Relaxed structures from a DFT study of interstitial H in amorphous InGaZnO4 of low density (4.75 g/cm³)

They can include metastable forms and reference structures, such as a clean host or a free molecule. Learned potentials proposed many of the starting structures, and made any amorphous part.

A periodic cell (Ga24HIn24O96Zn24, charge +1), relaxed in r2SCAN:
169
Lattice="13.7055 0 0 0 13.7055 0 0 0 13.7055" pbc="T T T"
O 2.217 12.646 0.032
Zn 12.077 11.361 0.07
O 7.491 8.23 0.183
Zn 1.059 10.819 0.228
O 13.169 0.991 0.391
Ga 7.573 6.398 0.414
Ga 3.087 8.26 0.389
O 4.842 7.947 0.659
O 10.306 11.559 0.721
Ga 10.258 7.56 0.844
In 3.946 11.437 0.822
O 8.649 0.614 0.859
O 6.237 5.214 0.914
O 11.695 6.357 0.983
O 5.854 10.653 1.003
Zn 3.804 1.954 1.064
O 5.664 2.142 1.08
In 13.7 6.879 1.145
O 2.48 9.909 1.173
In 10.345 4.529 1.285
O 2.081 7.037 1.284
In 1.067 0.09 1.411
O 9.095 6.199 1.362
O 13.514 11.964 1.378
Ga 6.37 8.954 1.549
Zn 12.271 1.929 1.742
Zn 6.777 3.62 1.937
Zn 4.955 6.416 1.916
O 8.765 3.214 1.97
O 2.311 1.645 2.124
O 10.58 8.753 2.122
O 11.884 3.688 2.258
O 13.474 8.667 2.267
In 9.721 10.605 2.394
Ga 9.165 1.481 2.463
O 7.808 9.803 2.566
O 3.882 12.28 2.72
O 10.877 0.928 2.782
O 3.747 5.309 2.9
O 0.471 5.691 2.895
Zn 1.577 9.095 2.889
O 5.998 7.746 2.979
Ga 2.22 6.264 3.052
Ga 11.999 8.705 3.359
In 13.294 11.739 3.451
O 1.202 13.311 3.507
O 13.329 1.84 3.563
O 6.185 3.817 3.717
O 11.599 10.538 3.712
In 13.231 4.076 3.797
Ga 2.487 12 3.894
O 8.257 1.032 4.012
O 2.505 7.828 3.966
O 1.285 10.651 3.99
In 1.706 1.609 4.136
O 9.073 11.486 4.229
Zn 5.07 12.743 4.206
Ga 7.547 10.307 4.283
Ga 11.903 0.94 4.36
Zn 4.766 4.83 4.455
O 1.336 3.579 4.743
O 5.583 0.804 4.818
Ga 5.831 7.905 4.799
O 12.272 12.922 4.816
O 11.713 7.871 4.886
O 6.516 11.716 4.929
In 7.007 2.51 4.96
Zn 10.817 11.682 5.157
In 8.057 13.116 5.272
O 12.014 4.718 5.366
O 3.366 12.514 5.388
O 7.226 8.989 5.469
O 5.624 6.274 5.609
O 4.581 9.009 5.61
O 11.407 1.704 5.934
In 12.757 6.615 6.005
In 2.656 8.333 6.034
O 2.764 1.756 6.078
O 3.737 4.513 6.111
Ga 4.561 1.236 6.261
O 8.528 3.038 6.277
In 10.539 3.568 6.288
O 1.063 6.952 6.258
Ga 2.197 3.597 6.362
O 9.882 12.639 6.574
Zn 5.945 10.017 6.655
O 5.793 2.551 6.825
Ga 4.553 5.896 7.049
Ga 3.083 11.662 6.995
O 2.069 10.073 7.086
O 7.383 13.536 7.304
Zn 10.921 0.457 7.352
O 4.771 11.236 7.554
O 4.508 0.152 7.732
Zn 7.922 1.691 7.673
O 3.338 7.073 7.719
O 1.293 4.12 7.851
O 10.36 4.844 7.955
O 7.273 10.811 8.02
Zn 8.744 12.02 7.961
O 12.908 6.417 8.08
Ga 5.903 12.57 8.069
In 1.365 6.228 8.218
O 1.953 12.511 8.248
O 9.791 1.767 8.328
Ga 5.47 3.258 8.498
O 5.208 5.085 8.601
In 2.74 0.743 8.723
Zn 9.137 3.738 8.867
O 0.789 1.372 8.997
Zn 0.161 3.141 9.108
Ga 11.685 5.536 9.074
In 1.516 10.508 9.073
O 11.651 13.471 9.087
O 7.167 2.825 9.227
O 3.974 2.491 9.275
Zn 13.678 13.423 9.564
Zn 7.652 10.075 9.73
O 13.367 11.431 9.919
O 6.106 12.677 9.922
O 12.477 4.117 9.976
O 3.339 10.651 10.036
O 9.001 11.829 9.956
Zn 10.447 1.197 10.055
O 2.078 6.1 10.186
O 0.673 8.861 10.17
In 11.154 11.814 10.229
In 4.112 5.794 10.28
O 8.585 8.489 10.356
O 11.141 6.664 10.456
O 3.322 0.146 10.748
O 9.393 3.3 10.669
O 11.334 9.766 10.684
Zn 4.334 12.187 10.695
Ga 7.663 12.954 10.798
O 5.136 7.471 10.881
Ga 10.274 8.254 10.937
Ga 7.819 2.353 10.961
Ga 13.18 9.89 11.058
O 8.8 0.673 11.152
In 4.294 2.155 11.315
In 4.245 9.339 11.29
O 6.43 9.855 11.307
Zn 11.22 3.452 11.377
Zn 1.31 7.407 11.419
O 11.688 1.622 11.456
O 6.234 1.382 11.607
O 4.686 4.219 11.566
O 0.526 13.675 11.586
In 7.063 7.859 11.687
Ga 2.227 0.117 12.248
O 7.514 5.954 12.312
O 2.671 8.476 12.347
O 11.411 12.703 12.253
Ga 12.686 0.49 12.393
In 11.793 6.161 12.431
O 4.45 11.331 12.479
O 7.551 12.558 12.633
O 7.659 3.171 12.747
Zn 6.133 4.624 12.667
O 0.003 6.807 12.72
O 10.421 7.84 12.748
H 8.504 3.646 12.833
O 13.335 10.279 12.826
Zn 6.397 10.992 12.896
O 3.101 1.615 12.958
O 10.836 4.407 12.962
In 9.536 13.031 13.212
In 6.938 1.167 13.549

A periodic cell (Ga24HIn24O96Zn24, charge +1), relaxed in HSE06:
169
Lattice="13.7055 0 0 0 13.7055 0 0 0 13.7055" pbc="T T T"
O 2.231 12.672 0.032
Zn 12.095 11.366 0.082
O 7.47 8.249 0.165
Zn 1.077 10.856 0.217
O 13.154 0.985 0.412
Ga 7.593 6.433 0.404
Ga 3.091 8.273 0.384
O 4.838 7.966 0.676
In 3.963 11.434 0.816
O 10.348 11.567 0.799
O 8.593 0.575 0.851
O 6.254 5.266 0.919
Ga 10.312 7.542 0.858
Zn 3.754 2.043 1.043
O 11.725 6.332 0.979
O 5.856 10.654 1.014
O 5.617 2.27 1.109
In 0.016 6.865 1.144
O 2.489 9.921 1.155
In 10.335 4.512 1.252
O 9.119 6.196 1.334
O 2.091 7.061 1.298
In 1.072 0.103 1.403
O 13.533 11.98 1.382
Ga 6.371 8.96 1.557
Zn 12.258 1.929 1.766
O 8.744 3.179 1.897
Zn 4.954 6.444 1.925
Zn 6.771 3.709 1.991
O 2.273 1.679 2.11
O 10.596 8.716 2.158
O 11.841 3.69 2.271
O 13.481 8.625 2.29
In 9.744 10.56 2.421
Ga 9.138 1.466 2.457
O 7.823 9.802 2.559
O 3.874 12.309 2.69
O 10.847 0.942 2.798
O 3.758 5.332 2.917
O 0.491 5.66 2.859
Zn 1.582 9.104 2.889
O 5.989 7.771 2.999
Ga 2.221 6.271 3.057
Ga 12.021 8.695 3.389
In 13.303 11.761 3.444
O 1.2 13.347 3.495
O 13.294 1.866 3.581
O 11.639 10.53 3.714
O 6.26 3.883 3.783
In 13.194 4.107 3.79
Ga 2.489 12.039 3.872
O 8.22 1.021 3.999
O 2.474 7.825 3.992
O 1.294 10.687 3.953
In 1.671 1.653 4.108
O 9.104 11.446 4.241
Zn 5.074 12.786 4.177
Ga 7.538 10.316 4.267
Ga 11.883 0.95 4.372
Zn 4.784 4.852 4.47
O 1.286 3.607 4.735
O 5.508 0.872 4.774
Ga 5.838 7.905 4.82
O 6.546 11.77 4.842
O 12.269 12.931 4.797
O 11.721 7.895 4.93
In 6.982 2.489 4.979
Zn 10.848 11.655 5.167
In 8.108 13.097 5.244
O 11.983 4.746 5.358
O 3.37 12.514 5.37
O 7.221 9.008 5.454
O 5.638 6.281 5.642
O 4.584 8.975 5.66
O 11.385 1.718 5.941
O 2.73 1.79 6.016
In 12.733 6.627 6.044
O 3.713 4.534 6.097
In 2.648 8.326 6.051
Ga 4.508 1.268 6.233
O 8.528 3.004 6.267
Ga 2.174 3.618 6.334
In 10.519 3.583 6.269
O 1.028 6.988 6.292
O 9.885 12.638 6.557
Zn 5.948 9.978 6.702
O 5.758 2.556 6.822
Ga 3.094 11.664 6.976
Ga 4.546 5.887 7.059
O 2.086 10.076 7.09
O 7.374 13.517 7.257
Zn 10.912 0.457 7.365
O 4.799 11.285 7.514
O 4.483 0.196 7.714
Zn 7.921 1.665 7.675
O 3.321 7.056 7.714
O 1.291 4.127 7.838
Zn 8.732 11.957 7.908
O 10.363 4.817 7.961
O 7.299 10.727 8.004
Ga 5.879 12.637 8.049
O 12.9 6.401 8.098
In 1.359 6.222 8.216
O 1.985 12.502 8.246
O 9.772 1.739 8.348
Ga 5.453 3.233 8.505
O 5.173 5.056 8.61
In 2.75 0.715 8.779
Zn 9.161 3.693 8.879
O 0.816 1.367 9.022
Zn 0.185 3.142 9.109
Ga 11.682 5.518 9.087
In 1.537 10.519 9.072
O 11.647 13.461 9.104
O 7.14 2.777 9.228
O 3.98 2.465 9.319
Zn 13.653 13.444 9.588
Zn 7.675 10.009 9.705
O 13.378 11.434 9.915
O 9.052 11.793 9.878
O 6.131 12.693 9.895
O 12.475 4.097 9.974
O 3.363 10.639 10.023
Zn 10.415 1.16 10.085
O 2.074 6.089 10.173
O 0.698 8.885 10.176
In 11.166 11.801 10.236
In 4.094 5.771 10.286
O 8.611 8.454 10.38
O 11.155 6.65 10.473
O 9.379 3.252 10.679
O 11.356 9.758 10.686
Zn 4.37 12.167 10.716
O 3.336 0.123 10.782
Ga 7.716 12.854 10.764
Ga 7.795 2.299 10.945
O 5.127 7.437 10.868
Ga 10.301 8.245 10.955
O 8.747 0.637 11.128
Ga 13.198 9.905 11.055
In 4.299 2.162 11.348
In 4.245 9.312 11.26
O 6.406 9.806 11.26
Zn 11.218 3.429 11.377
Zn 1.319 7.403 11.414
O 11.672 1.601 11.47
O 4.661 4.228 11.594
O 0.507 13.686 11.611
O 6.218 1.393 11.711
In 7.051 7.841 11.659
Ga 2.213 0.135 12.251
O 7.517 5.97 12.312
O 2.701 8.449 12.337
O 11.379 12.694 12.272
Ga 12.661 0.482 12.419
In 11.819 6.157 12.436
O 4.464 11.287 12.484
O 7.693 12.308 12.527
O 7.66 3.239 12.69
H 8.498 3.725 12.71
Zn 6.111 4.673 12.678
O 0.023 6.782 12.729
O 10.471 7.845 12.767
O 13.352 10.298 12.819
O 3.06 1.654 12.944
O 10.852 4.417 12.948
Zn 6.409 10.913 12.894
In 9.502 12.946 13.259
In 6.966 1.384 13.628

A periodic cell (Ga24HIn24O96Zn24, charge +1), relaxed in r2SCAN:
169
Lattice="13.7055 0 0 0 13.7055 0 0 0 13.7055" pbc="T T T"
Zn 12.052 11.441 0.023
In 6.77 1.268 0.08
O 7.577 8.149 0.226
Zn 1.043 10.82 0.263
O 13.045 0.969 0.389
Ga 7.641 6.301 0.431
Ga 3.162 8.318 0.366
O 4.91 8.003 0.675
O 10.295 11.653 0.708
H 8.629 3.021 0.81
Ga 10.309 7.561 0.784
In 3.958 11.477 0.795
Zn 3.506 1.988 0.905
O 11.82 6.42 0.934
O 8.484 0.506 0.986
O 6.222 5.206 0.953
O 5.857 10.649 1.04
In 10.652 4.585 1.093
In 0.119 6.923 1.113
O 5.343 2.163 1.24
O 2.219 7.03 1.246
O 2.502 9.937 1.171
O 9.23 6.109 1.273
In 0.966 0.073 1.394
O 13.483 11.951 1.413
Ga 6.454 8.958 1.55
O 9.108 3.089 1.661
Zn 12.274 1.907 1.815
Zn 5.006 6.517 1.921
O 2.117 1.689 2.096
Zn 5.96 3.717 2.134
O 10.625 8.775 2.055
O 11.959 3.683 2.313
O 13.545 8.677 2.265
In 9.755 10.64 2.357
Ga 9.208 1.356 2.488
O 7.866 9.807 2.558
O 3.894 12.384 2.669
O 0.626 5.675 2.811
O 10.922 0.881 2.851
O 3.91 5.283 2.928
Zn 1.64 9.096 2.905
Ga 2.358 6.258 3.004
O 6.102 7.74 3.003
Ga 12.027 8.734 3.31
In 13.296 11.739 3.502
O 1.195 13.306 3.507
O 13.347 1.853 3.685
In 13.425 4.076 3.737
O 11.583 10.559 3.698
Ga 2.511 12.017 3.836
O 6.31 3.865 3.931
O 2.634 7.824 3.915
O 1.321 10.661 3.973
O 8.398 1.22 4.14
O 9.053 11.621 4.137
In 1.746 1.564 4.161
Zn 5.08 12.806 4.189
Ga 7.58 10.382 4.252
Ga 11.919 0.947 4.459
Zn 4.856 4.93 4.579
O 1.53 3.576 4.698
Ga 5.971 7.918 4.82
O 5.803 0.797 4.94
O 11.819 7.921 4.865
O 6.505 11.745 4.881
O 12.289 12.922 4.89
Zn 10.752 11.759 5.123
In 7.218 2.652 5.23
O 12.233 4.831 5.248
O 3.389 12.537 5.333
In 7.959 13.209 5.296
O 7.337 9.052 5.455
O 4.686 8.992 5.599
O 5.755 6.316 5.713
O 11.342 1.773 5.979
In 12.928 6.707 5.963
In 2.778 8.306 6.009
O 2.919 1.749 6.063
In 10.71 3.775 6.07
O 3.921 4.474 6.234
O 1.25 6.858 6.176
Ga 4.707 1.195 6.346
Ga 2.343 3.583 6.347
O 8.704 3.435 6.447
O 9.779 12.696 6.527
Zn 6.026 9.969 6.702
Ga 3.079 11.619 6.907
O 2.067 10.025 7.007
O 5.985 2.463 7.066
Ga 4.69 5.912 7.161
Zn 10.766 0.511 7.36
O 7.286 13.428 7.36
O 4.73 11.155 7.492
O 3.442 7.093 7.737
O 4.527 0.103 7.785
O 1.389 4.108 7.8
O 10.647 4.792 7.879
O 13.074 6.491 8.042
Zn 8.73 12.027 7.998
O 7.21 10.805 8.111
Ga 5.876 12.4 8.139
O 1.952 12.462 8.145
Zn 7.545 1.424 8.197
In 1.496 6.204 8.188
O 9.463 1.549 8.437
Zn 9.282 3.574 8.482
In 2.703 0.685 8.662
Ga 5.402 3.231 8.68
O 5.28 5.062 8.72
O 0.757 1.337 8.868
Zn 0.244 3.131 9.034
Ga 11.856 5.565 9.018
In 1.521 10.504 9.002
O 11.596 13.523 9.076
O 3.836 2.479 9.295
Zn 13.583 13.467 9.533
O 6.791 2.473 9.713
O 12.625 4.139 9.943
Zn 7.784 10.225 9.893
O 13.378 11.454 9.876
O 9.139 11.756 9.863
O 3.328 10.612 10.003
O 5.947 12.617 9.982
Zn 10.251 0.969 10.11
O 2.14 6.09 10.181
O 0.719 8.894 10.153
In 11.171 11.754 10.159
O 9.38 3.605 10.396
In 4.151 5.747 10.404
O 11.267 6.692 10.377
O 8.629 8.494 10.377
O 3.136 0.12 10.73
O 11.414 9.722 10.672
Zn 4.157 12.183 10.759
O 5.189 7.43 10.902
Ga 10.331 8.238 10.885
Ga 8.04 2.662 11.137
Ga 13.23 9.917 11.052
Zn 11.203 3.496 11.159
In 4.316 9.323 11.224
Ga 6.987 13.453 11.174
O 8.543 0.794 11.274
In 4.206 2.081 11.322
Zn 1.413 7.462 11.362
O 6.461 9.796 11.35
O 0.325 0.103 11.531
O 11.316 1.633 11.561
O 4.683 4.121 11.63
In 7.13 7.811 11.693
O 5.716 0.816 12.084
Ga 2.019 0.173 12.206
O 11.322 12.715 12.206
O 7.502 5.891 12.332
In 11.972 6.23 12.325
O 2.759 8.493 12.325
Ga 12.489 0.559 12.381
O 4.432 11.277 12.482
O 7.51 12.458 12.649
Zn 6.186 4.506 12.702
O 0.136 6.918 12.704
O 10.493 7.796 12.691
O 11.213 4.402 12.829
O 13.342 10.36 12.81
O 2.799 1.741 12.854
O 7.508 3.013 12.862
Zn 6.388 10.924 12.92
In 9.415 13.033 13.142
O 2.146 12.695 13.689

A periodic cell (Ga24HIn24O96Zn24, charge +1), relaxed in HSE06:
169
Lattice="13.7055 0 0 0 13.7055 0 0 0 13.7055" pbc="T T T"
Zn 12.051 11.444 0.034
In 6.766 1.311 0.08
O 7.557 8.153 0.219
Zn 1.052 10.87 0.244
O 13.038 0.974 0.4
Ga 7.65 6.316 0.424
Ga 3.159 8.324 0.365
O 4.9 8.026 0.703
O 10.288 11.63 0.733
H 8.656 3.007 0.781
Ga 10.338 7.558 0.796
In 3.97 11.459 0.805
Zn 3.485 2.023 0.894
O 11.834 6.416 0.938
O 8.462 0.509 0.97
O 6.233 5.227 0.952
O 5.866 10.653 1.044
In 10.66 4.592 1.088
In 0.129 6.905 1.12
O 2.496 9.946 1.149
O 5.33 2.195 1.219
O 9.243 6.111 1.251
O 2.217 7.052 1.261
In 0.961 0.085 1.392
O 13.481 11.97 1.416
O 9.128 3.073 1.632
Ga 6.458 8.963 1.558
Zn 12.269 1.92 1.829
Zn 5.019 6.534 1.929
O 2.103 1.698 2.086
Zn 5.951 3.739 2.132
O 10.624 8.751 2.089
O 11.955 3.703 2.312
O 13.537 8.631 2.293
In 9.765 10.614 2.378
Ga 9.198 1.349 2.479
O 7.872 9.81 2.562
O 3.885 12.388 2.653
O 0.649 5.641 2.782
O 10.909 0.899 2.857
O 3.92 5.307 2.94
Zn 1.63 9.101 2.903
Ga 2.361 6.265 3.008
O 6.107 7.755 3.021
Ga 12.03 8.726 3.339
In 13.297 11.756 3.495
O 1.192 13.331 3.499
O 13.329 1.872 3.688
In 13.4 4.102 3.744
O 11.606 10.558 3.694
Ga 2.504 12.042 3.823
O 6.323 3.852 3.926
O 2.601 7.824 3.936
O 1.316 10.688 3.941
O 8.377 1.198 4.123
In 1.725 1.595 4.137
O 9.075 11.587 4.152
Zn 5.079 12.82 4.179
Ga 7.582 10.378 4.254
Ga 11.912 0.958 4.462
Zn 4.882 4.929 4.582
O 1.487 3.586 4.702
Ga 5.985 7.907 4.839
O 6.527 11.771 4.828
O 5.788 0.815 4.931
O 11.815 7.948 4.91
O 12.285 12.931 4.872
Zn 10.77 11.743 5.136
In 7.213 2.636 5.22
O 12.204 4.858 5.243
O 3.388 12.52 5.321
In 7.978 13.194 5.285
O 7.331 9.06 5.462
O 4.688 8.943 5.638
O 5.781 6.303 5.73
O 2.921 1.77 5.997
O 11.34 1.788 5.978
In 12.898 6.72 6.003
In 2.765 8.298 6.02
In 10.699 3.785 6.069
O 3.907 4.488 6.214
O 1.21 6.893 6.204
Ga 4.689 1.205 6.328
Ga 2.34 3.587 6.324
O 8.704 3.422 6.416
O 9.778 12.698 6.522
Zn 6.016 9.931 6.741
Ga 3.081 11.617 6.898
O 2.075 10.022 7.013
O 5.974 2.462 7.059
Ga 4.688 5.902 7.156
O 7.283 13.419 7.341
Zn 10.756 0.52 7.362
O 4.736 11.171 7.471
O 3.429 7.071 7.719
O 4.509 0.11 7.763
O 1.402 4.107 7.789
O 10.638 4.8 7.873
Zn 8.724 12.004 7.983
O 13.069 6.472 8.061
O 7.198 10.796 8.124
Ga 5.872 12.409 8.133
Zn 7.544 1.417 8.181
In 1.493 6.191 8.181
O 1.97 12.446 8.154
O 9.459 1.558 8.436
Zn 9.286 3.58 8.49
In 2.717 0.654 8.7
Ga 5.401 3.217 8.679
O 5.251 5.044 8.716
O 0.786 1.327 8.879
Zn 0.265 3.127 9.027
Ga 11.846 5.552 9.029
In 1.537 10.499 9.004
O 11.586 13.517 9.087
O 3.856 2.447 9.318
Zn 13.569 13.48 9.541
O 6.805 2.486 9.693
O 9.172 11.72 9.832
O 12.617 4.117 9.925
Zn 7.801 10.209 9.894
O 13.377 11.455 9.872
O 3.34 10.591 10.004
O 5.938 12.649 9.972
Zn 10.241 0.965 10.116
O 2.151 6.09 10.166
O 0.733 8.913 10.167
In 11.18 11.749 10.164
O 9.386 3.6 10.405
In 4.149 5.737 10.403
O 11.274 6.684 10.393
O 8.642 8.48 10.394
O 11.424 9.72 10.671
O 3.138 0.102 10.752
Zn 4.163 12.163 10.774
O 5.195 7.414 10.879
Ga 10.346 8.235 10.897
Ga 8.041 2.657 11.124
Ga 13.236 9.931 11.05
Zn 11.211 3.493 11.176
In 4.322 9.301 11.213
Ga 6.98 13.454 11.181
O 8.524 0.796 11.261
In 4.211 2.083 11.335
O 6.452 9.774 11.343
Zn 1.416 7.452 11.363
O 0.31 0.111 11.545
O 11.319 1.63 11.559
O 4.681 4.123 11.632
In 7.125 7.802 11.676
O 5.723 0.819 12.101
Ga 2.006 0.188 12.207
O 11.295 12.72 12.227
O 7.503 5.903 12.331
In 11.983 6.238 12.336
O 2.793 8.454 12.317
Ga 12.476 0.562 12.396
O 4.427 11.256 12.498
O 7.537 12.412 12.602
Zn 6.188 4.522 12.703
O 0.147 6.892 12.717
O 10.526 7.81 12.706
O 2.791 1.757 12.838
O 7.505 3.022 12.844
O 11.233 4.418 12.837
O 13.346 10.377 12.805
Zn 6.386 10.906 12.917
In 9.398 12.99 13.175
O 2.138 12.719 13.692

A periodic cell (Ga24HIn24O96Zn24, charge +1), relaxed in r2SCAN:
169
Lattice="13.7055 0 0 0 13.7055 0 0 0 13.7055" pbc="T T T"
Zn 12.091 11.4 0.035
O 2.207 12.66 0.018
In 7.038 1.556 0.079
O 13.103 1.013 0.347
Zn 1.093 10.869 0.289
O 7.703 8.249 0.441
Ga 3.152 8.281 0.416
Ga 7.426 6.398 0.497
O 4.916 7.969 0.741
O 10.31 11.532 0.682
O 11.678 6.408 0.815
Ga 10.164 7.516 0.778
In 3.989 11.472 0.812
O 8.58 0.466 0.93
Zn 3.742 2.019 0.999
In 10.243 4.366 1.041
O 6.16 5.198 1.02
In 13.7 6.951 1.079
O 5.885 10.655 1.059
O 9.069 6.056 1.197
O 2.532 9.93 1.178
O 5.563 2.291 1.267
O 2.109 7.054 1.262
In 1.025 0.142 1.37
O 13.505 12.015 1.372
Zn 12.205 1.928 1.709
Ga 6.402 8.98 1.672
O 8.659 3.079 1.825
Zn 4.929 6.457 2.02
O 2.241 1.706 2.07
Zn 6.705 3.676 2.134
O 10.543 8.719 2.055
O 11.777 3.698 2.188
O 13.473 8.711 2.221
In 9.693 10.608 2.357
Ga 9.139 1.409 2.492
O 7.814 9.797 2.667
O 3.9 12.35 2.696
O 10.869 0.913 2.786
O 0.476 5.734 2.804
Zn 1.567 9.142 2.875
O 3.75 5.331 3.002
Ga 2.218 6.303 3.037
O 6.067 7.706 3.061
Ga 11.972 8.752 3.287
In 13.27 11.785 3.439
O 13.304 1.883 3.533
O 1.191 13.36 3.479
In 13.278 4.084 3.627
O 11.557 10.587 3.632
Ga 2.483 12.057 3.842
O 2.53 7.884 3.917
O 1.277 10.71 3.945
O 6.337 3.884 3.951
In 1.722 1.638 4.09
O 8.399 1.178 4.181
O 9.041 11.588 4.169
Zn 5.088 12.75 4.205
Ga 11.89 0.978 4.367
Ga 7.591 10.345 4.369
Zn 4.82 4.86 4.523
O 1.363 3.605 4.691
O 12.272 12.961 4.824
O 5.778 0.757 4.915
Ga 5.959 7.875 4.886
O 11.796 7.995 4.875
O 6.494 11.703 4.968
O 12.119 4.867 5.148
Zn 10.762 11.771 5.094
In 7.189 2.616 5.223
O 3.372 12.531 5.349
In 7.959 13.184 5.302
O 7.321 9 5.546
O 4.667 8.955 5.647
O 5.721 6.259 5.721
O 11.371 1.778 5.926
In 12.873 6.699 5.91
O 2.886 1.776 5.959
In 10.677 3.754 6.027
In 2.736 8.296 6.002
O 1.195 6.845 6.138
O 3.842 4.464 6.176
Ga 4.646 1.182 6.28
Ga 2.262 3.589 6.293
O 8.686 3.374 6.467
O 9.812 12.696 6.515
Zn 5.992 9.96 6.747
Ga 3.081 11.624 6.92
O 5.928 2.446 7.01
O 2.077 10.024 7.019
Ga 4.617 5.866 7.131
Zn 10.829 0.499 7.326
O 7.306 13.431 7.353
O 4.729 11.178 7.528
O 3.373 7.048 7.736
O 4.522 0.126 7.761
O 1.362 4.091 7.793
O 10.666 4.774 7.836
O 13.014 6.503 8.003
Zn 8.768 12.025 7.977
Zn 7.604 1.424 8.145
In 1.419 6.194 8.148
O 7.214 10.833 8.121
Ga 5.891 12.432 8.142
O 2.007 12.429 8.237
O 9.524 1.513 8.424
Zn 9.293 3.553 8.427
Ga 5.382 3.162 8.635
O 5.18 4.985 8.688
In 2.76 0.659 8.755
O 0.817 1.317 8.897
Ga 11.869 5.51 8.995
In 1.629 10.446 9.042
O 11.679 13.488 9.039
Zn 0.265 3.096 9.052
O 3.858 2.451 9.391
Zn 13.666 13.425 9.529
O 6.806 2.446 9.631
O 9.238 11.746 9.814
O 12.627 4.102 9.941
Zn 7.808 10.262 9.874
O 13.468 11.435 9.912
O 3.451 10.472 10.032
O 5.985 12.652 9.99
Zn 10.286 0.893 10.087
In 11.258 11.736 10.145
O 1.978 6.004 10.168
O 8.826 8.597 10.226
O 0.789 8.864 10.181
O 9.4 3.648 10.319
In 3.933 5.491 10.319
O 11.322 6.633 10.401
O 11.544 9.723 10.734
Zn 4.227 12.082 10.749
O 3.25 0.051 10.786
Ga 10.51 8.24 10.765
O 4.998 7.207 10.857
Ga 8.052 2.693 11.024
Zn 11.188 3.43 11.122
Ga 13.355 9.927 11.099
Ga 7.061 13.432 11.211
O 8.58 0.838 11.278
In 4.399 9.215 11.329
In 4.343 1.99 11.399
Zn 1.386 7.4 11.404
O 6.555 9.633 11.408
O 0.432 0.072 11.549
O 11.413 1.58 11.479
H 5.696 6.881 11.469
O 4.606 4.074 11.677
In 7.874 8.098 11.993
Ga 2.119 0.15 12.248
O 5.885 0.795 12.205
O 11.401 12.682 12.216
Ga 12.57 0.529 12.354
In 11.853 6.096 12.378
O 7.082 6.234 12.363
O 2.789 8.39 12.355
O 7.72 12.219 12.437
O 4.5 11.192 12.492
O 10.081 7.753 12.603
O 7.481 3.235 12.655
O 0.012 6.888 12.669
O 10.998 4.298 12.819
Zn 6.064 4.571 12.761
O 2.955 1.658 12.949
O 13.41 10.309 12.863
Zn 6.439 10.91 12.94
In 9.483 12.97 13.15
